Relaxed point defects in RuOsTe4 (P2/m)

Each is one defect in a periodic cell, named by the atoms that it adds and removes. Nearby atoms may have rearranged, and its site needn't be the most stable one. Unless it was free, the lattice is the bulk crystal's, which may come from another functional.

One interstitial Os atom (Os9Ru8Te32, charge +2), loosely relaxed in r2SCAN+rVV10:
49
Lattice="-10.6066 0 0.0032 -5.3014 8.0848 -6.4165 -5.3014 -8.0848 -6.4165" pbc="T T T"
Te -14.727 0.026 -10.486
Te -9.439 -0.033 -10.476
Os -18.517 -2.01 -9.64
Os -13.24 -2.007 -9.618
Os -13.234 2.028 -9.647
Os -7.986 2.01 -9.588
Te -17.052 -4.038 -8.774
Te -11.751 -4.035 -8.783
Te -17.058 0.014 -8.756
Te -11.766 0.01 -8.765
Te -11.792 4.046 -8.739
Te -17.365 4.048 -8.393
Te -14.461 -6.056 -7.315
Te -9.063 -6.08 -7.334
Te -14.461 -2.018 -7.314
Te -9.067 -1.992 -7.331
Te -14.428 2.042 -7.31
Te -14.424 6.05 -7.302
Te -9.158 2.009 -7.246
Te -9.154 6.085 -7.24
Ru -10.407 -4.04 -6.577
Ru -15.89 -4.036 -6.424
Ru -15.887 0.011 -6.415
Ru -10.584 0 -6.427
Ru -10.59 4.049 -6.409
Ru -5.29 4.044 -6.373
Te -12.176 -6.274 -5.562
Te -6.751 -6.073 -5.579
Te -6.752 -2.002 -5.575
Te -12.18 -1.795 -5.556
Te -12.086 2.038 -5.58
Te -12.08 6.062 -5.575
Te -6.77 1.994 -5.531
Te -6.765 6.099 -5.527
Os -11.832 -4.034 -4.425
Te -9.286 -4.037 -4.208
Te -4.168 -4.045 -4.065
Te -9.423 -0.013 -4.066
Te -4.141 0.045 -4.058
Te -4.089 4.044 -4.064
Te -9.425 4.055 -4.063
Os -7.934 -2.019 -3.225
Os -2.695 -2.006 -3.171
Os -13.211 2.016 -3.224
Os -7.942 2.025 -3.205
Te -6.469 0.006 -2.352
Te -11.757 -0.016 -2.342
Ru -10.585 -0.002 0
Ru -5.28 0.012 -0.018

One interstitial Os atom (Os9Ru8Te32, charge +4), loosely relaxed in r2SCAN+rVV10:
49
Lattice="-10.6066 0 0.0032 -5.3014 8.0848 -6.4165 -5.3014 -8.0848 -6.4165" pbc="T T T"
Te -14.741 0.021 -10.501
Te -9.464 -0.026 -10.489
Os -18.541 -1.999 -9.628
Os -13.253 -2.008 -9.604
Os -13.261 2.029 -9.645
Os -7.946 2.033 -9.605
Te -11.745 -4.035 -8.856
Te -17.065 -4.037 -8.79
Te -17.049 0.006 -8.754
Te -11.785 0.026 -8.768
Te -11.82 4.039 -8.728
Te -17.375 4.06 -8.352
Te -14.507 -6.058 -7.326
Te -9.107 -6.08 -7.325
Te -14.489 -2.03 -7.316
Te -9.092 -1.992 -7.323
Te -14.446 2.032 -7.297
Te -14.439 6.053 -7.283
Te -9.154 2.003 -7.244
Te -9.163 6.08 -7.246
Ru -10.53 -4.019 -6.546
Ru -5.318 -4.039 -6.434
Ru -10.599 -0.011 -6.431
Ru -5.3 0.002 -6.413
Ru -10.602 4.032 -6.415
Ru -5.304 4.041 -6.353
Te -12.242 -6.339 -5.606
Te -6.788 -6.07 -5.581
Te -6.78 -2.01 -5.571
Te -12.206 -1.82 -5.581
Te -12.104 2.028 -5.578
Te -12.096 6.049 -5.572
Te -6.785 1.984 -5.517
Te -6.789 6.103 -5.52
Os -11.873 -4.115 -4.422
Te -9.312 -4.03 -4.174
Te -4.217 -4.026 -4.081
Te -9.445 -0.011 -4.076
Te -4.153 0.031 -4.059
Te -9.431 4.042 -4.07
Te -4.078 4.05 -4.078
Os -7.97 -2.03 -3.222
Os -2.671 -2.03 -3.185
Os -13.24 2.018 -3.22
Os -7.956 2.003 -3.191
Te -6.477 -0.025 -2.361
Te -11.77 -0.005 -2.342
Ru -5.303 -0.003 -0.024
Ru -0.009 -0.001 -0.001

One interstitial Os atom (Os9Ru8Te32, charge -2), relaxed in r2SCAN+rVV10:
49
Lattice="-10.6066 0 0.0032 -5.3014 8.0848 -6.4165 -5.3014 -8.0848 -6.4165" pbc="T T T"
Ru -10.625 0.019 -12.768
Te -14.744 0.002 -10.486
Te -9.413 -0.007 -10.487
Os -18.553 -2.02 -9.619
Os -13.262 -2.02 -9.633
Os -18.557 2.004 -9.647
Os -13.265 2.005 -9.604
Te -17.073 -4.044 -8.769
Te -11.798 -4.038 -8.776
Te -17.073 0.004 -8.769
Te -11.798 -0.003 -8.775
Te -11.77 4.021 -8.746
Te -17.257 4.058 -8.601
Te -14.451 -6.084 -7.276
Te -9.135 -6.066 -7.303
Te -14.446 -2.023 -7.275
Te -9.135 -2.022 -7.325
Te -14.446 2.043 -7.274
Te -9.135 2.026 -7.303
Te -14.504 6.063 -7.345
Te -9.186 6.066 -7.231
Ru -10.592 -4.062 -6.493
Ru -10.589 0.022 -6.494
Ru -10.596 -8.066 -6.408
Ru -5.319 -4.061 -6.431
Ru -5.316 0.019 -6.433
Ru -10.594 4.027 -6.41
Ru -5.325 4.021 -6.35
Te -12.068 -6.042 -5.556
Te -6.727 -2.019 -5.612
Te -12.063 2.001 -5.554
Te -12.076 6.064 -5.564
Te -6.776 -6.063 -5.533
Te -12.014 -2.019 -5.493
Te -6.773 2.018 -5.531
Te -6.779 6.063 -5.517
Te -9.258 -4.028 -4.243
Te -9.259 -0.014 -4.241
Te -4.14 -4.064 -4.096
Te -4.142 0.026 -4.094
Te -9.443 4.044 -4.07
Te -4.111 4.051 -4.069
Os -7.811 -2.021 -3.265
Os -10.612 -2.022 -3.214
Os -2.802 -2.02 -3.159
Os -13.254 2.04 -3.23
Os -7.966 2.04 -3.188
Te -6.472 0.024 -2.327
Te -11.955 -0.015 -2.184

One interstitial Os atom (Os9Ru8Te32, charge -4), loosely relaxed in r2SCAN+rVV10:
49
Lattice="-10.6066 0 0.0032 -5.3014 8.0848 -6.4165 -5.3014 -8.0848 -6.4165" pbc="T T T"
Te -14.737 0.01 -10.507
Te -9.418 0.016 -10.489
Os -13.274 -2.012 -9.691
Os -18.556 -2.01 -9.637
Os -13.263 2 -9.593
Os -7.94 2 -9.555
Te -17.149 -4.046 -8.789
Te -11.759 4.036 -8.762
Te -17.089 -0.013 -8.734
Te -11.795 -0.033 -8.749
Te -17.089 4.034 -8.72
Te -11.886 -4.049 -8.645
Te -14.638 -6.05 -7.442
Te -14.637 -2.039 -7.439
Te -9.122 -6.095 -7.299
Te -9.124 -1.996 -7.297
Te -14.426 2.016 -7.272
Te -9.157 2.029 -7.273
Te -9.152 6.049 -7.272
Te -14.42 6.063 -7.266
Ru -5.528 -4.044 -6.466
Os -13.378 -4.046 -6.449
Ru -10.608 0.021 -6.432
Ru -5.298 0.023 -6.395
Ru -15.88 4.041 -6.438
Ru -10.617 4.039 -6.409
Ru -10.603 8.056 -6.431
Ru -5.293 8.056 -6.396
Ru -10.375 -4.047 -6.32
Te -12.082 2.019 -5.558
Te -12.076 6.061 -5.552
Te -6.788 -6.094 -5.525
Te -6.791 -1.996 -5.523
Te -6.744 2.033 -5.547
Te -6.741 6.05 -5.545
Te -11.924 -6.03 -5.418
Te -11.924 -2.064 -5.418
Te -4.025 -4.048 -4.148
Te -9.434 -0.024 -4.094
Te -4.112 -0.027 -4.076
Te -9.435 4.036 -4.099
Te -4.129 4.034 -4.083
Te -9.378 -4.047 -4.012
Os -7.971 1.999 -3.275
Os -7.96 -2.01 -3.173
Os -13.25 1.997 -3.22
Os -2.637 -2.013 -3.137
Te -11.783 0 -2.319
Te -6.49 0.022 -2.331

One interstitial Os atom (Os9Ru8Te32, charge +3, atomic moments summing to 0.9 μB), loosely relaxed in r2SCAN+rVV10:
49
Lattice="-10.6066 0 0.0032 -5.3014 8.0848 -6.4165 -5.3014 -8.0848 -6.4165" pbc="T T T"
Te -14.748 0.019 -10.491
Te -9.46 -0.035 -10.483
Os -18.541 -2.012 -9.63
Os -13.27 -2.014 -9.615
Os -13.259 2.024 -9.641
Os -7.979 2.019 -9.597
Te -17.067 -4.046 -8.789
Te -11.759 -4.038 -8.835
Te -17.068 0.007 -8.757
Te -11.786 0.006 -8.774
Te -11.814 4.041 -8.748
Te -17.383 4.044 -8.369
Te -14.493 -6.062 -7.314
Te -9.088 -6.084 -7.319
Te -14.487 -2.021 -7.314
Te -9.084 -1.987 -7.317
Te -14.445 2.035 -7.293
Te -14.441 6.047 -7.287
Te -9.167 2.003 -7.241
Te -9.165 6.083 -7.243
Ru -10.478 -4.028 -6.565
Ru -15.918 -4.041 -6.435
Ru -10.605 -0.006 -6.434
Ru -5.307 0.005 -6.416
Ru -10.612 4.042 -6.425
Ru -5.311 4.04 -6.362
Ru -5.308 8.079 -6.418
Te -12.221 -6.311 -5.576
Te -6.774 -6.072 -5.572
Te -6.772 -2.011 -5.568
Te -12.202 -1.809 -5.578
Te -12.101 2.031 -5.572
Te -12.096 6.054 -5.568
Te -6.791 1.987 -5.518
Te -6.788 6.097 -5.519
Os -11.861 -4.07 -4.426
Te -9.303 -4.039 -4.193
Te -4.201 -4.037 -4.085
Te -9.444 -0.014 -4.074
Te -4.157 0.027 -4.063
Te -9.441 4.041 -4.082
Te -4.093 4.044 -4.076
Os -7.962 -2.024 -3.221
Os -2.68 -2.023 -3.18
Os -13.245 2.011 -3.218
Os -7.965 2.014 -3.194
Te -6.484 -0.009 -2.358
Te -11.77 -0.009 -2.344
Ru -5.304 0.005 -0.02

One interstitial Os atom (Os9Ru8Te32, charge +1, atomic moments summing to 0.9 μB), loosely relaxed in r2SCAN+rVV10:
49
Lattice="-10.6066 0 0.0032 -5.3014 8.0848 -6.4165 -5.3014 -8.0848 -6.4165" pbc="T T T"
Te -14.724 0.022 -10.489
Te -9.446 -0.038 -10.478
Os -18.518 -2.013 -9.637
Os -13.249 -2.015 -9.623
Os -13.229 2.014 -9.638
Os -8.018 1.996 -9.582
Te -17.045 -4.036 -8.783
Te -11.755 -4.04 -8.773
Te -17.065 0.018 -8.762
Te -11.77 -0.002 -8.767
Te -11.779 4.044 -8.761
Te -17.347 4.047 -8.398
Te -14.461 -6.063 -7.31
Te -9.056 -6.079 -7.322
Te -14.461 -2.011 -7.312
Te -9.057 -1.997 -7.319
Te -14.422 2.05 -7.305
Te -14.42 6.046 -7.303
Te -9.155 2.01 -7.239
Te -9.158 6.087 -7.242
Ru -10.393 -4.039 -6.589
Ru -15.887 -4.036 -6.438
Ru -15.891 0.02 -6.42
Ru -10.585 -0.007 -6.431
Ru -10.594 4.048 -6.416
Ru -5.279 4.048 -6.366
Ru -15.891 8.074 -6.419
Te -6.741 -6.069 -5.563
Te -6.741 -2.004 -5.563
Te -12.186 -1.807 -5.551
Te -12.081 2.033 -5.574
Te -12.08 6.061 -5.571
Te -12.186 -6.265 -5.547
Te -6.765 2.001 -5.523
Te -6.767 6.094 -5.525
Os -11.854 -4.034 -4.438
Te -9.305 -4.037 -4.184
Te -4.13 -4.036 -4.094
Te -9.422 -0.015 -4.072
Te -4.143 0.051 -4.063
Te -9.42 4.048 -4.081
Te -4.092 4.048 -4.067
Os -7.925 -2.007 -3.22
Os -2.716 -1.985 -3.166
Os -13.215 2.024 -3.222
Os -7.95 2.023 -3.206
Te -6.469 0.011 -2.353
Te -11.762 -0.008 -2.345
Ru -5.286 0.019 -0.015

One interstitial Os atom (Os9Ru8Te32, charge -1, atomic moments summing to 0.8 μB), loosely relaxed in r2SCAN+rVV10:
49
Lattice="-10.6066 0 0.0032 -5.3014 8.0848 -6.4165 -5.3014 -8.0848 -6.4165" pbc="T T T"
Ru -10.619 0.014 -12.783
Te -14.749 0.008 -10.472
Te -9.429 -0.002 -10.483
Os -18.565 -2.02 -9.63
Os -13.264 -2.022 -9.637
Os -18.558 2.008 -9.65
Os -13.252 2.008 -9.608
Te -17.086 -4.042 -8.764
Te -11.796 -4.034 -8.766
Te -17.084 0 -8.766
Te -11.795 -0.011 -8.764
Te -11.767 4.027 -8.74
Te -17.241 4.046 -8.615
Te -14.443 -6.081 -7.282
Te -9.134 -6.064 -7.303
Te -14.44 -2.02 -7.284
Te -9.13 -2.02 -7.32
Te -14.444 2.045 -7.283
Te -9.135 2.024 -7.304
Te -14.48 6.064 -7.342
Te -9.187 6.066 -7.228
Ru -10.587 -4.054 -6.475
Ru -10.587 0.014 -6.475
Ru -10.595 -8.064 -6.4
Ru -15.916 -4.059 -6.431
Ru -15.915 0.019 -6.433
Ru -10.595 4.024 -6.401
Ru -5.321 4.03 -6.365
Te -12.074 -6.04 -5.563
Te -6.726 -2.019 -5.62
Te -12.074 2.001 -5.563
Te -12.075 6.064 -5.561
Te -6.774 -6.06 -5.545
Te -12.035 -2.02 -5.501
Te -6.774 2.018 -5.543
Te -6.78 6.066 -5.529
Te -9.273 -4.04 -4.223
Te -9.273 -0.003 -4.223
Te -4.146 -4.06 -4.091
Te -4.147 0.019 -4.091
Te -9.45 4.036 -4.055
Te -4.127 4.045 -4.065
Os -7.814 -2.021 -3.279
Os -10.608 -2.022 -3.214
Os -13.257 2.034 -3.233
Os -7.954 2.035 -3.192
Os -2.793 -2.021 -3.148
Te -6.467 0.016 -2.322
Te -11.939 -0.004 -2.197

One interstitial Os atom (Os9Ru8Te32, charge -3, atomic moments summing to 0.9 μB), relaxed in r2SCAN+rVV10:
49
Lattice="-10.6066 0 0.0032 -5.3014 8.0848 -6.4165 -5.3014 -8.0848 -6.4165" pbc="T T T"
Te -14.743 0.007 -10.506
Te -9.42 0.019 -10.488
Os -13.28 -2.011 -9.694
Os -18.557 -2.013 -9.641
Os -13.269 2.003 -9.601
Os -7.936 2 -9.551
Te -17.14 -4.046 -8.798
Te -11.798 -0.028 -8.757
Te -11.766 4.037 -8.768
Te -11.88 -4.046 -8.673
Te -17.085 -0.018 -8.732
Te -17.086 4.035 -8.714
Te -14.618 -6.043 -7.427
Te -14.618 -2.051 -7.426
Te -9.121 -6.094 -7.299
Te -9.121 -2 -7.298
Te -14.428 2.014 -7.267
Te -9.153 2.027 -7.272
Te -9.151 6.047 -7.271
Te -14.427 6.063 -7.265
Ru -5.51 -4.047 -6.477
Os -13.284 -4.048 -6.417
Ru -10.606 0.02 -6.435
Ru -5.303 0.019 -6.393
Ru -15.892 4.038 -6.42
Ru -10.621 4.038 -6.407
Ru -10.605 8.055 -6.435
Ru -5.304 8.057 -6.394
Ru -10.408 -4.047 -6.343
Te -12.086 2.014 -5.556
Te -6.756 2.028 -5.554
Te -6.754 6.048 -5.553
Te -12.083 6.062 -5.554
Te -6.794 -6.095 -5.53
Te -6.794 -1.998 -5.528
Te -11.912 -6.043 -5.406
Te -11.912 -2.052 -5.406
Te -4.032 -4.048 -4.146
Te -9.438 -0.016 -4.092
Te -4.116 -0.029 -4.07
Te -9.441 4.038 -4.104
Te -4.148 4.038 -4.061
Te -9.388 -4.045 -4.019
Os -7.977 2.004 -3.277
Os -7.966 -2.011 -3.182
Os -13.253 2.003 -3.224
Os -2.634 -2.012 -3.134
Te -11.78 0.007 -2.32
Te -6.496 0.022 -2.339

One interstitial Te atom (Os8Ru8Te33, charge +2), relaxed in r2SCAN+rVV10:
49
Lattice="-10.6066 0 0.0032 -5.3014 8.0848 -6.4165 -5.3014 -8.0848 -6.4165" pbc="T T T"
Te -14.718 -0.005 -10.499
Te -9.451 -0.013 -10.466
Os -13.264 -2.003 -9.667
Os -18.552 -2.022 -9.626
Os -13.271 2.013 -9.617
Os -7.951 1.997 -9.579
Te -11.701 -4.048 -8.861
Te -17.092 -4.046 -8.798
Te -11.77 0.007 -8.768
Te -17.107 -0.002 -8.742
Te -17.083 4.036 -8.732
Te -11.833 4.036 -8.716
Te -14.604 -6.254 -7.455
Te -14.612 -1.838 -7.462
Te -9.106 -6.087 -7.29
Te -9.111 -2.006 -7.294
Te -14.439 2.018 -7.271
Te -9.135 2.046 -7.264
Te -9.132 6.029 -7.259
Te -14.434 6.056 -7.268
Ru -5.384 -4.047 -6.453
Te -13.273 -4.038 -6.414
Ru -10.528 -4.047 -6.377
Ru -10.577 0.037 -6.424
Ru -5.341 0.038 -6.397
Ru -15.896 4.038 -6.421
Ru -10.625 4.037 -6.4
Ru -10.575 8.04 -6.427
Ru -5.335 8.037 -6.398
Te -12.092 2.018 -5.561
Te -6.785 2.05 -5.569
Te -6.782 6.029 -5.566
Te -12.086 6.058 -5.558
Te -6.801 -6.088 -5.533
Te -6.807 -2.009 -5.536
Te -11.913 -6.244 -5.372
Te -11.906 -1.85 -5.364
Te -9.416 -0.005 -4.079
Te -4.144 0.005 -4.054
Te -9.434 4.039 -4.092
Te -4.082 4.036 -4.108
Te -9.427 -4.048 -4.028
Te -4.217 -4.048 -3.963
Os -7.963 1.994 -3.251
Os -7.968 -2.024 -3.199
Os -2.651 -2.007 -3.16
Os -13.247 2.012 -3.207
Te -6.466 -0.016 -2.357
Te -11.806 -0.01 -2.321

One interstitial Te atom (Os8Ru8Te33, charge +4), relaxed in r2SCAN+rVV10:
49
Lattice="-10.6066 0 0.0032 -5.3014 8.0848 -6.4165 -5.3014 -8.0848 -6.4165" pbc="T T T"
Te -14.713 -0.018 -10.505
Te -9.424 -0.001 -10.515
Os -18.54 -2.022 -9.665
Os -13.234 -2.023 -9.658
Os -13.253 1.993 -9.683
Os -18.527 1.992 -9.635
Te -17.058 -4.026 -8.824
Te -11.75 -4.048 -8.807
Te -17.062 -0.018 -8.824
Te -11.754 -0.001 -8.798
Te -17.034 4.026 -8.791
Te -11.92 3.884 -8.586
Te -9.186 -2.024 -7.373
Te -14.423 -6.067 -7.324
Te -9.095 -6.046 -7.302
Te -14.432 -2.025 -7.347
Te -14.425 2.026 -7.331
Te -9.098 1.998 -7.298
Te -14.434 6.055 -7.286
Te -9.018 6.063 -7.182
Ru -15.896 -4.066 -6.5
Ru -10.608 -4.047 -6.46
Ru -15.893 0.018 -6.505
Ru -10.606 -0.002 -6.452
Ru -10.585 -8.066 -6.404
Ru -15.883 4.037 -6.447
Ru -10.587 4.025 -6.407
Te -6.88 -2.025 -5.743
Te -12.054 -6.064 -5.577
Te -6.778 -6.088 -5.607
Te -12.047 -2.026 -5.617
Te -12.056 2.022 -5.588
Te -6.78 2.033 -5.606
Te -12.052 6.063 -5.564
Te -6.695 6.063 -5.541
Te -3.92 0.178 -4.353
Te -3.941 -4.219 -4.333
Te -9.439 -4.057 -4.121
Te -9.446 0.01 -4.11
Te -4.121 4.045 -4.107
Te -9.409 4.058 -4.092
Os -13.174 -2.023 -3.272
Te -5.277 -2.002 -3.292
Os -7.952 2.044 -3.264
Os -7.997 -2.024 -3.214
Os -13.224 2.052 -3.222
Te -11.74 0.014 -2.363
Te -6.639 0.153 -2.15
Ru -10.571 -0.004 -0.027

One interstitial Te atom (Os8Ru8Te33, charge -2), loosely relaxed in r2SCAN+rVV10:
49
Lattice="-10.6066 0 0.0032 -5.3014 8.0848 -6.4165 -5.3014 -8.0848 -6.4165" pbc="T T T"
Te -14.706 -0.015 -10.513
Te -9.433 0.023 -10.489
Os -13.259 -2.028 -9.688
Os -18.551 -2 -9.641
Os -13.27 1.994 -9.596
Os -7.947 2.021 -9.56
Te -17.133 -4.047 -8.81
Te -11.716 -4.049 -8.791
Te -17.113 0.013 -8.731
Te -11.783 -0.03 -8.745
Te -17.076 4.036 -8.737
Te -11.822 4.035 -8.702
Te -14.765 -6.195 -7.517
Te -14.758 -1.899 -7.51
Te -9.09 -6.105 -7.297
Te -9.091 -1.987 -7.3
Te -14.439 2.009 -7.266
Te -9.134 2.071 -7.263
Te -9.131 6.008 -7.26
Te -14.436 6.068 -7.266
Ru -5.518 -4.047 -6.478
Te -13.315 -4.045 -6.424
Ru -10.528 0.069 -6.434
Ru -5.38 0.076 -6.384
Ru -15.879 4.039 -6.438
Ru -10.637 4.04 -6.377
Ru -10.529 8.009 -6.434
Ru -5.378 7.998 -6.384
Ru -10.375 -4.048 -6.341
Te -12.079 2.006 -5.553
Te -6.776 2.074 -5.567
Te -6.775 6.005 -5.562
Te -12.077 6.072 -5.552
Te -6.814 -6.111 -5.519
Te -6.816 -1.986 -5.522
Te -11.802 -6.171 -5.361
Te -11.795 -1.923 -5.356
Te -9.403 0.001 -4.098
Te -4.129 -0.035 -4.073
Te -9.435 4.039 -4.085
Te -4.095 4.039 -4.109
Te -9.385 -4.046 -4.012
Te -4.202 -4.047 -4.012
Os -7.959 2.017 -3.276
Os -7.963 -2.005 -3.18
Os -13.252 1.991 -3.224
Os -2.644 -2.032 -3.142
Te -11.815 -0.021 -2.311
Te -6.481 0.022 -2.331

One interstitial Te atom (Os8Ru8Te33, charge -4), loosely relaxed in r2SCAN+rVV10:
49
Lattice="-10.6066 0 0.0032 -5.3014 8.0848 -6.4165 -5.3014 -8.0848 -6.4165" pbc="T T T"
Te -14.734 -0.051 -10.533
Te -9.386 -0.038 -10.507
Os -18.539 -2.013 -9.671
Os -18.399 1.94 -9.663
Os -13.41 1.981 -9.651
Os -13.222 -2.013 -9.618
Te -17.043 -3.959 -8.836
Te -11.738 -4.015 -8.794
Te -17.038 -0.053 -8.755
Te -11.803 0.044 -8.788
Te -17.151 4.089 -8.796
Te -12.172 4.015 -8.53
Te -14.385 -6.051 -7.357
Te -9.158 -6.056 -7.36
Te -14.407 -2.054 -7.28
Te -9.127 -2.004 -7.312
Te -14.487 2.039 -7.315
Te -9.09 2.047 -7.323
Te -14.507 6.116 -7.309
Te -9.041 6.13 -7.25
Ru -15.915 -4.099 -6.598
Ru -10.615 -4.025 -6.456
Ru -15.873 -0.006 -6.459
Ru -10.598 0.046 -6.466
Ru -15.918 4.059 -6.453
Ru -15.85 -8.018 -6.408
Ru -10.562 4.051 -6.402
Te -12.019 -6.074 -5.59
Te -6.888 -6.066 -5.625
Te -12.028 -1.984 -5.554
Te -6.796 -2.046 -5.582
Te -6.732 2.024 -5.591
Te -12.025 2.061 -5.579
Te -12.068 6.072 -5.592
Te -6.713 6.123 -5.545
Te -4.481 -4.973 -4.251
Te -3.908 0.201 -4.223
Te -9.504 -4.04 -4.107
Te -9.401 0.089 -4.144
Te -9.364 4.071 -4.121
Te -4.106 4.091 -4.14
Te -4.752 -2.476 -3.474
Os -7.896 2.071 -3.27
Os -8.148 -1.984 -3.25
Os -12.982 -1.786 -3.163
Os -13.178 2.172 -3.236
Te -6.537 -0.014 -2.363
Te -11.629 0.189 -2.35
Ru -5.31 -0.004 -0.031

One interstitial Te atom (Os8Ru8Te33, charge +1, atomic moments summing to 0.8 μB), loosely relaxed in r2SCAN+rVV10:
49
Lattice="-10.6066 0 0.0032 -5.3014 8.0848 -6.4165 -5.3014 -8.0848 -6.4165" pbc="T T T"
Te -14.729 -0.008 -10.52
Te -9.459 -0.021 -10.463
Os -13.271 -2.013 -9.7
Os -18.558 -2.033 -9.624
Os -13.281 1.991 -9.607
Os -7.961 2 -9.601
Te -17.105 -4.068 -8.798
Te -11.706 -4.047 -8.847
Te -17.124 0.007 -8.754
Te -11.789 -0.022 -8.755
Te -17.081 4.018 -8.737
Te -11.828 4.021 -8.724
Te -14.76 -1.854 -7.55
Te -14.539 -6.214 -7.375
Te -9.109 -6.108 -7.295
Te -9.104 -2.018 -7.291
Te -14.439 2.01 -7.257
Te -9.129 2.06 -7.272
Te -14.429 6.055 -7.268
Te -9.134 6.03 -7.248
Ru -5.415 -4.08 -6.456
Ru -10.502 -4.08 -6.371
Te -13.255 -3.803 -6.412
Ru -10.544 0.055 -6.435
Ru -5.374 0.053 -6.393
Ru -15.893 4.038 -6.426
Ru -10.63 4.041 -6.404
Ru -10.589 8.036 -6.43
Ru -5.327 8.036 -6.4
Te -12.08 2.013 -5.56
Te -6.787 2.06 -5.555
Te -6.775 6.028 -5.572
Te -6.805 -6.109 -5.528
Te -6.812 -2.019 -5.533
Te -12.087 6.056 -5.549
Te -11.983 -6.218 -5.446
Te -11.757 -1.852 -5.267
Te -9.396 0.009 -4.073
Te -4.126 -0.024 -4.075
Te -9.442 4.024 -4.094
Te -4.088 4.025 -4.11
Te -9.415 -4.065 -4.028
Te -4.207 -4.046 -3.983
Os -7.964 -2.03 -3.195
Os -13.248 1.994 -3.216
Os -7.959 2.004 -3.227
Os -2.644 -2.012 -3.123
Te -6.457 -0.014 -2.368
Te -11.795 -0.003 -2.305

One interstitial Te atom (Os8Ru8Te33, charge -1, atomic moments summing to 0.8 μB), relaxed in r2SCAN+rVV10:
49
Lattice="-10.6066 0 0.0032 -5.3014 8.0848 -6.4165 -5.3014 -8.0848 -6.4165" pbc="T T T"
Te -14.722 -0.012 -10.518
Te -9.435 0.001 -10.483
Os -13.262 -2.021 -9.7
Os -18.55 -2.02 -9.63
Os -13.275 1.985 -9.597
Os -7.946 2.018 -9.593
Te -17.129 -4.07 -8.8
Te -11.71 -4.05 -8.818
Te -11.781 -0.035 -8.759
Te -17.128 0.02 -8.739
Te -17.079 4.033 -8.737
Te -11.825 4.031 -8.716
Te -14.827 -1.883 -7.561
Te -14.604 -6.186 -7.381
Te -9.1 -6.123 -7.297
Te -9.095 -2.01 -7.299
Te -14.443 2.003 -7.261
Te -9.126 2.07 -7.279
Te -9.137 6.01 -7.257
Te -14.435 6.056 -7.271
Ru -5.496 -4.091 -6.473
Ru -10.422 -4.091 -6.357
Te -13.258 -3.777 -6.411
Ru -10.526 0.071 -6.45
Ru -5.39 0.069 -6.379
Ru -15.888 4.034 -6.434
Ru -10.634 4.035 -6.392
Ru -10.561 8.013 -6.43
Ru -5.355 8.013 -6.398
Te -12.077 2.004 -5.559
Te -6.778 6.009 -5.569
Te -12.086 6.056 -5.552
Te -6.812 -6.123 -5.525
Te -6.82 -2.011 -5.529
Te -6.787 2.069 -5.547
Te -11.911 -6.187 -5.436
Te -11.69 -1.882 -5.26
Te -9.394 0.022 -4.086
Te -4.134 -0.035 -4.07
Te -9.443 4.032 -4.089
Te -4.089 4.031 -4.115
Te -9.393 -4.07 -4.025
Te -4.206 -4.05 -4.012
Os -7.973 -2.019 -3.194
Os -13.249 1.984 -3.225
Os -7.97 2.017 -3.233
Os -2.655 -2.022 -3.127
Te -11.802 -0.013 -2.306
Te -6.48 -0.001 -2.345

One interstitial Te atom (Os8Ru8Te33, charge -3, atomic moments summing to 0.8 μB), loosely relaxed in r2SCAN+rVV10:
49
Lattice="-10.6066 0 0.0032 -5.3014 8.0848 -6.4165 -5.3014 -8.0848 -6.4165" pbc="T T T"
Te -14.738 -0.05 -10.53
Te -9.387 -0.043 -10.503
Os -18.535 -2.014 -9.675
Os -18.401 1.939 -9.659
Os -13.4 1.979 -9.654
Os -13.222 -2.011 -9.615
Te -17.041 -3.967 -8.841
Te -11.74 -4.015 -8.787
Te -17.025 -0.051 -8.767
Te -11.796 0.041 -8.79
Te -17.137 4.09 -8.795
Te -12.167 4.013 -8.533
Te -9.144 -6.047 -7.362
Te -14.38 -6.055 -7.345
Te -14.402 -2.046 -7.27
Te -9.116 -1.997 -7.317
Te -14.488 2.036 -7.314
Te -9.08 2.045 -7.323
Te -14.499 6.107 -7.299
Te -9.045 6.131 -7.261
Ru -15.914 -4.1 -6.594
Ru -10.601 -4.023 -6.455
Ru -15.879 0.002 -6.457
Ru -10.599 0.049 -6.468
Ru -15.85 -8.029 -6.404
Ru -15.916 4.052 -6.443
Ru -10.561 4.05 -6.411
Te -12.017 -6.066 -5.593
Te -6.889 -6.067 -5.625
Te -12.03 -1.987 -5.565
Te -6.799 -2.046 -5.581
Te -6.748 2.025 -5.592
Te -12.041 2.064 -5.602
Te -12.066 6.081 -5.6
Te -6.724 6.117 -5.546
Te -4.485 -4.991 -4.251
Te -3.951 0.196 -4.2
Te -9.504 -4.033 -4.097
Te -9.408 0.091 -4.14
Te -9.37 4.077 -4.122
Te -4.119 4.094 -4.123
Te -4.744 -2.496 -3.485
Os -7.905 2.072 -3.262
Os -13.185 2.162 -3.254
Os -8.137 -1.969 -3.234
Os -12.98 -1.786 -3.183
Te -6.521 -0.001 -2.366
Te -11.637 0.186 -2.345
Ru -5.306 0.008 -0.037
